Relaxed structures: Pa-3 PdSb2(100) on P6/mmm YSi2(10-10)

2 cells of PdSb2(100) on 5 of YSi2(10-10), with [01-1] along [1-21-6]; the film is strained by −1.0% and −3.2% in the plane and +2.0% along its normal. The learned potential PET-MAD placed the film on the substrate, for up to three pairs of terminations. DFT then relaxed up to 6 Å on each side of the interface, with the rest of the substrate held and the rest of the film rigid, and the same atoms of each slab alone.

The interface (16 Pd, 32 Sb, 40 Si and 20 Y atoms), relaxed in r2SCAN+rVV10:
108
Lattice="-7.9507 4.0667 0 -3.9753 -8.1334 0 0 0 40.32" pbc="T T F"
Si -9.938 -4.069 7.101
Si -5.963 -4.069 7.101
Si -1.988 -4.069 7.101
Si -5.963 -0.002 7.101
Si -1.988 -0.002 7.101
Y -7.95 -6.099 8.186
Y -3.975 -6.099 8.186
Y -7.95 -2.033 8.186
Y -3.975 -2.033 8.186
Y -7.95 2.034 8.186
Si -9.937 -4.069 9.379
Si -5.961 -4.069 9.379
Si -9.937 -0.002 9.379
Si -5.961 -0.002 9.379
Si -1.986 -0.002 9.379
Si -5.962 -6.104 10.58
Si -9.937 -2.037 10.58
Si -5.962 -2.037 10.58
Si -1.987 -2.037 10.58
Si -5.962 2.03 10.58
Y -7.952 -4.068 11.781
Y -3.976 -4.068 11.781
Y -7.952 -0.001 11.781
Y -3.976 -0.001 11.781
Y -0.001 -0.001 11.781
Si -5.963 -6.1 12.896
Si -9.938 -2.033 12.896
Si -5.963 -2.033 12.896
Si -1.988 -2.033 12.896
Si -5.963 2.033 12.896
Si -9.938 -4.067 14.07
Si -5.963 -4.067 14.07
Si -1.988 -4.067 14.07
Si -5.963 0 14.07
Si -1.988 0 14.07
Y -7.953 -2.022 15.122
Y -3.975 -6.106 15.154
Y -3.971 -2.014 15.189
Y -7.964 1.996 15.222
Y -3.959 2.016 15.167
Si -9.942 -4.387 16.416
Si -2.017 -4.038 16.355
Si -5.966 -3.867 16.419
Si -1.999 0.007 16.374
Si -5.951 -0.086 16.456
Si -9.88 -2.169 17.304
Si -5.984 -6.048 17.54
Si -2.07 -2.018 17.637
Si -6.05 1.907 18.114
Y -3.979 -8.039 18.458
Y -7.979 -4.211 18.542
Y -3.929 -4.18 18.519
Y -8.067 -0.087 18.486
Y -3.901 0.004 18.697
Si -5.96 -2.116 19.051
Si -9.933 -2.073 19.595
Si -5.868 -6.136 19.899
Si -1.793 -1.905 20.003
Si -7.326 2.027 20.333
Si -7.786 -2.125 20.591
Sb -4.626 2.121 21.232
Sb -2.939 -4.042 21.459
Sb -11.223 -3.556 21.546
Sb -5.212 -1.33 21.487
Pd -6.789 0.638 22.246
Pd -4.887 -5.614 22.268
Pd -8.654 -3.555 22.326
Pd -2.73 -1.526 22.31
Sb -8.785 -0.974 23.085
Sb -6.172 -3.499 23.173
Sb -2.839 0.984 23.181
Sb -8.253 2.553 23.296
Sb -3.782 -6.089 24.737
Sb -5.785 0.036 24.737
Sb -9.173 -4.541 24.768
Sb -3.228 -2.521 24.779
Pd -5.748 -2.489 25.606
Pd -9.735 -0.478 25.611
Pd -3.766 1.564 25.619
Pd -7.72 3.613 25.649
Sb -5.728 -5.019 26.464
Sb -8.266 -2.505 26.476
Sb -2.298 -0.472 26.482
Sb -7.731 1.072 26.493
Sb -2.758 -3.963 28.046
Sb -11.237 -3.478 28.043
Sb -5.274 -1.445 28.043
Sb -4.745 2.137 28.046
Pd -4.745 -5.51 28.908
Pd -8.729 -3.479 28.914
Pd -2.767 -1.446 28.914
Pd -6.733 0.59 28.908
Sb -6.22 -3.499 29.764
Sb -8.716 -0.969 29.757
Sb -2.752 1.064 29.757
Sb -8.208 2.601 29.764
Sb -3.888 -5.834 31.471
Sb -9.235 -4.257 31.47
Sb -3.272 -2.223 31.47
Sb -5.876 0.266 31.471
Pd -5.844 -2.295 32.04
Pd -9.758 -0.25 32.034
Pd -3.795 1.783 32.034
Pd -7.832 3.805 32.04
Sb -5.982 -4.717 33.091
Sb -8.253 -2.125 33.12
Sb -2.29 -0.091 33.12
Sb -7.97 1.383 33.091

The strained slab of Pa-3 PdSb2(100) alone (16 Pd and 32 Sb atoms), relaxed in r2SCAN+rVV10:
48
Lattice="-7.9507 4.0667 0 -3.9753 -8.1334 0 0 0 25.6" pbc="T T F"
Sb -11.302 -3.047 7.048
Sb -5.339 -1.014 7.048
Sb -3.075 -3.626 7.065
Sb -5.063 2.474 7.066
Pd -4.862 -5.259 8.086
Pd -8.901 -3.25 8.092
Pd -2.938 -1.217 8.092
Pd -6.85 0.842 8.086
Sb -6.34 -3.186 8.641
Sb -8.907 -0.689 8.63
Sb -2.944 1.344 8.63
Sb -8.328 2.914 8.641
Sb -3.77 -6.147 10.301
Sb -9.204 -4.606 10.309
Sb -3.241 -2.573 10.309
Sb -5.758 -0.047 10.301
Pd -5.769 -2.538 11.166
Pd -9.73 -0.505 11.165
Pd -3.767 1.529 11.165
Pd -7.757 3.562 11.166
Sb -5.746 -5.072 12.011
Sb -8.274 -2.554 12.021
Sb -2.312 -0.521 12.021
Sb -7.734 1.028 12.011
Sb -2.78 -4.03 13.588
Sb -11.259 -3.546 13.585
Sb -5.296 -1.512 13.585
Sb -4.767 2.07 13.588
Pd -4.767 -5.578 14.45
Pd -6.755 0.522 14.45
Pd -8.751 -3.547 14.456
Pd -2.788 -1.513 14.456
Sb -6.242 -3.566 15.306
Sb -8.737 -1.037 15.3
Sb -2.774 0.997 15.3
Sb -8.229 2.534 15.306
Sb -3.91 -5.902 17.013
Sb -9.257 -4.324 17.012
Sb -3.294 -2.291 17.012
Sb -5.898 0.198 17.013
Pd -5.866 -2.363 17.582
Pd -9.78 -0.318 17.576
Pd -3.817 1.716 17.576
Pd -7.854 3.738 17.582
Sb -6.004 -4.785 18.633
Sb -7.992 1.315 18.633
Sb -8.275 -2.192 18.662
Sb -2.312 -0.159 18.662
